Relaxed structures from a DFT study of interstitial F in amorphous In-Zn oxide (In:Zn = 1:3)

They can include metastable forms and reference structures, such as a clean host or a free molecule. Learned potentials proposed many of the starting structures, and made any amorphous part.

A periodic cell (FIn18O81Zn54, charge -1), relaxed in r2SCAN:
154
Lattice="12.3963 0 0 0 12.3963 0 0 0 12.3963" pbc="T T T"
O 2.6 4.522 0.137
O 3.803 9.77 0.073
Zn 5.45 2.217 0.195
In 10.085 6.836 0.184
O 1.704 7.214 0.214
O 11.097 8.754 0.235
O 10.425 2.116 0.259
O 1.561 1.495 0.363
Zn 7.251 4.482 0.379
Zn 5.057 11.264 0.435
O 9.08 5.048 0.631
Zn 0.588 5.692 1.006
Zn 3.276 8.12 0.977
Zn 8.69 2.265 1.138
O 1.182 10.243 1.13
O 4.68 0.703 1.236
Zn 12.237 2.051 1.201
O 4.651 6.657 1.282
Zn 6.935 8.888 1.283
O 5.68 3.797 1.373
Zn 12.199 11.553 1.371
O 8.716 8.094 1.549
O 6.524 10.768 1.599
In 8.498 11.27 1.642
Zn 2.788 0.956 1.812
O 12.037 3.878 1.83
In 3.765 4.728 1.791
O 11.362 6.578 2.047
Zn 10.487 8.986 2.083
O 8.008 0.751 2.163
O 10.434 10.955 2.267
In 10.186 4.669 2.414
Zn 6.02 0.441 2.679
O 12.124 0.653 2.669
O 1.887 5.479 2.651
O 8.585 3.384 2.82
O 3.33 8.444 2.895
Zn 2.018 9.943 2.912
O 2.296 2.402 3.197
O 6.847 6.003 3.163
Zn 0.935 3.893 3.297
In 5.164 7.289 3.323
O 2.356 11.911 3.25
In 6.432 3.993 3.486
O 6.661 8.732 3.472
In 8.345 7.388 3.606
O 4.378 4.445 3.769
Zn 10.788 12.114 3.842
Zn 8.386 1.723 3.86
O 10.088 8.594 3.941
O 6.446 1.973 3.957
O 0.835 8.569 4.008
In 2.229 6.936 4.109
O 9.815 5.755 4.178
In 11.571 7.077 4.192
In 1.074 1.02 4.27
O 5.569 11.782 4.272
Zn 3.535 3.011 4.673
Zn 6.671 10.28 4.688
Zn 3.695 11.67 4.676
O 9.878 1.101 4.849
O 12.378 2.959 4.793
O 8.5 10.997 4.852
O 4.06 6.912 5.085
O 0.67 5.919 5.21
O 11.836 11.004 5.291
O 3.944 1.23 5.443
Zn 5.861 0.935 5.539
Zn 8.428 5.172 5.541
In 10.079 9.87 5.644
O 2.93 10.149 5.569
O 6.574 4.39 5.717
Zn 10.705 2.612 5.768
O 8.126 7.083 5.789
In 0.939 9.514 5.945
Zn 8.665 0.092 6.133
Zn 0.799 4.113 6.141
O 11.496 8.044 6.23
O 1.203 0.672 6.297
Zn 5.088 5.5 6.317
O 2.656 3.552 6.413
O 9.277 3.761 6.497
O 5.909 9.864 6.562
In 3.95 8.709 6.67
O 7.265 1.187 6.771
Zn 9.816 7.243 6.855
Zn 7.408 3.095 7.002
Zn 12.229 11.994 7.122
In 2.931 1.414 7.23
Zn 0.366 6.677 7.185
O 1.973 7.937 7.152
In 7.095 8.249 7.244
O 5.249 7.226 7.254
O 9.057 9.045 7.294
O 10.058 11.728 7.333
O 11.14 2.338 7.71
O 0.049 4.79 7.851
O 0.993 10.453 7.915
Zn 10.464 4.242 8.098
Zn 2.744 4.284 8.274
O 4.592 4.842 8.33
Zn 5.541 10.88 8.292
O 4.14 12.376 8.274
O 9.812 6.137 8.371
Zn 10.374 0.828 8.599
Zn 9.163 10.518 8.583
Zn 0.314 2.34 8.785
O 7.163 3.782 8.842
O 4.016 9.61 8.845
O 2.248 2.385 8.936
Zn 2.668 11.113 8.869
Zn 1.518 8.584 8.97
O 12.2 0.214 9.146
Zn 5.053 6.627 9.076
O 7.02 7.245 9.109
O 0.028 7.312 9.119
O 7.346 10.282 9.257
Zn 10.608 7.759 9.501
Zn 12.269 10.711 9.644
F 6.493 1.079 9.7
In 8.225 5.608 9.731
O 10.561 9.757 9.72
Zn 5.41 3.86 9.814
Zn 0.199 5.534 9.896
O 9.103 0.654 9.992
O 9.634 3.92 10.04
O 2.038 4.943 9.955
In 8.092 2.447 10.139
Zn 4.369 0.594 10.207
Zn 7.612 8.606 10.414
O 1.198 9.587 10.605
Zn 7.335 11.727 10.639
O 2.461 12.169 10.581
O 0.156 2.649 10.733
O 4.172 7.226 10.659
Zn 4.651 9.283 10.745
O 9.153 7.364 10.779
O 4.4 2.512 10.906
O 5.419 11.454 10.937
Zn 0.686 0.634 11.027
In 2.255 3.021 11.147
O 6.513 5.211 11.096
Zn 2.704 6.144 11.308
Zn 10.975 3.699 11.494
Zn 10.121 0.505 11.633
Zn 10.356 10.178 11.59
O 11.717 5.533 11.682
O 6.352 8.537 11.864
Zn 2.251 10.778 11.898
O 11.7 11.793 11.864
Zn 5.617 6.716 11.956
O 8.803 11.299 11.971
O 7.386 2.489 12.095
Zn 0.585 8.709 12.276

A periodic cell (FIn18O81Zn54, charge -1), relaxed in HSE06:
154
Lattice="12.3963 0 0 0 12.3963 0 0 0 12.3963" pbc="T T T"
O 2.656 4.509 0.134
O 3.809 9.777 0.076
Zn 5.445 2.236 0.196
In 10.082 6.832 0.181
O 1.71 7.214 0.214
O 11.087 8.742 0.232
O 10.429 2.118 0.263
O 1.561 1.504 0.373
Zn 7.255 4.49 0.37
Zn 5.078 11.268 0.429
O 9.085 5.06 0.645
Zn 0.574 5.72 1.026
Zn 3.281 8.123 0.981
Zn 8.694 2.282 1.14
O 1.177 10.234 1.136
O 4.686 0.708 1.237
Zn 12.234 2.054 1.22
O 4.668 6.669 1.294
Zn 6.95 8.886 1.276
O 5.684 3.815 1.374
Zn 12.191 11.542 1.376
O 8.713 8.069 1.556
O 6.555 10.764 1.586
In 8.505 11.302 1.611
Zn 2.792 0.96 1.822
O 12.022 3.884 1.85
In 3.778 4.752 1.795
O 11.358 6.588 2.057
Zn 10.465 8.975 2.084
O 8.013 0.76 2.157
O 10.413 10.945 2.262
In 10.182 4.684 2.416
O 1.897 5.484 2.645
Zn 6.023 0.447 2.68
O 12.122 0.638 2.682
O 8.587 3.401 2.818
O 3.325 8.438 2.898
Zn 2.016 9.943 2.917
O 2.283 2.396 3.209
O 6.832 6.004 3.2
Zn 0.934 3.9 3.3
In 5.16 7.3 3.333
O 2.352 11.913 3.262
In 6.417 3.996 3.481
O 6.658 8.726 3.471
In 8.336 7.383 3.607
O 4.371 4.425 3.758
Zn 10.781 12.1 3.848
Zn 8.387 1.742 3.85
O 6.446 1.984 3.943
O 10.079 8.579 3.946
O 0.834 8.561 4.022
In 2.225 6.937 4.102
O 9.81 5.764 4.169
In 11.567 7.077 4.197
In 1.07 1.026 4.267
O 5.566 11.781 4.268
Zn 3.524 3.003 4.678
Zn 6.673 10.284 4.685
Zn 3.691 11.671 4.687
O 9.872 1.1 4.841
O 12.382 2.956 4.801
O 8.506 10.984 4.868
O 4.049 6.908 5.07
O 0.669 5.917 5.185
O 11.819 10.971 5.303
Zn 5.861 0.945 5.522
O 3.944 1.226 5.458
Zn 8.412 5.161 5.515
In 10.07 9.848 5.638
O 2.928 10.136 5.575
O 6.567 4.381 5.713
Zn 10.706 2.601 5.773
O 8.115 7.076 5.785
In 0.941 9.506 5.946
Zn 8.677 0.087 6.135
Zn 0.8 4.118 6.142
O 11.486 8.023 6.225
O 1.203 0.655 6.281
Zn 5.088 5.499 6.316
O 2.651 3.541 6.42
O 9.283 3.772 6.49
O 5.904 9.846 6.563
O 7.272 1.195 6.745
In 3.941 8.706 6.674
Zn 9.798 7.233 6.845
Zn 7.421 3.097 7.005
O 1.967 7.94 7.143
Zn 12.227 11.981 7.119
In 2.914 1.407 7.224
Zn 0.357 6.68 7.182
O 5.237 7.23 7.244
In 7.086 8.238 7.226
O 9.045 9.038 7.277
O 10.061 11.735 7.345
O 11.144 2.343 7.716
O 0.047 4.802 7.845
O 0.99 10.443 7.913
Zn 10.463 4.248 8.091
Zn 2.755 4.261 8.288
O 4.594 4.84 8.336
Zn 5.532 10.869 8.29
O 4.124 12.377 8.268
O 9.806 6.145 8.374
Zn 10.379 0.828 8.602
Zn 9.17 10.501 8.57
Zn 0.314 2.324 8.8
O 4.012 9.606 8.846
O 2.251 2.37 8.932
O 7.18 3.785 8.851
Zn 2.668 11.112 8.875
Zn 1.499 8.585 8.962
O 12.205 0.214 9.147
Zn 5.06 6.624 9.069
O 7.027 7.243 9.086
O 0.026 7.31 9.124
O 7.353 10.287 9.255
Zn 10.604 7.755 9.503
Zn 12.268 10.713 9.643
F 6.507 1.103 9.698
In 8.229 5.615 9.725
O 10.561 9.754 9.721
Zn 5.421 3.856 9.813
Zn 0.209 5.538 9.898
O 9.11 0.692 9.999
O 9.634 3.936 10.047
O 2.037 4.93 9.967
Zn 4.359 0.594 10.2
In 8.103 2.469 10.154
Zn 7.608 8.6 10.399
O 1.191 9.585 10.606
Zn 7.341 11.744 10.617
O 2.456 12.161 10.589
O 0.172 2.652 10.744
O 4.175 7.219 10.655
O 9.15 7.354 10.783
Zn 4.649 9.279 10.751
O 4.394 2.511 10.904
O 5.426 11.47 10.933
Zn 0.698 0.637 11.039
O 6.527 5.227 11.09
In 2.259 3.026 11.155
Zn 2.715 6.13 11.318
Zn 10.979 3.704 11.497
Zn 10.135 0.512 11.627
Zn 10.364 10.179 11.59
O 11.717 5.539 11.691
Zn 5.616 6.727 11.95
O 6.359 8.54 11.855
Zn 2.247 10.759 11.897
O 11.705 11.794 11.867
O 8.814 11.309 11.958
O 7.39 2.508 12.096
Zn 0.58 8.704 12.278
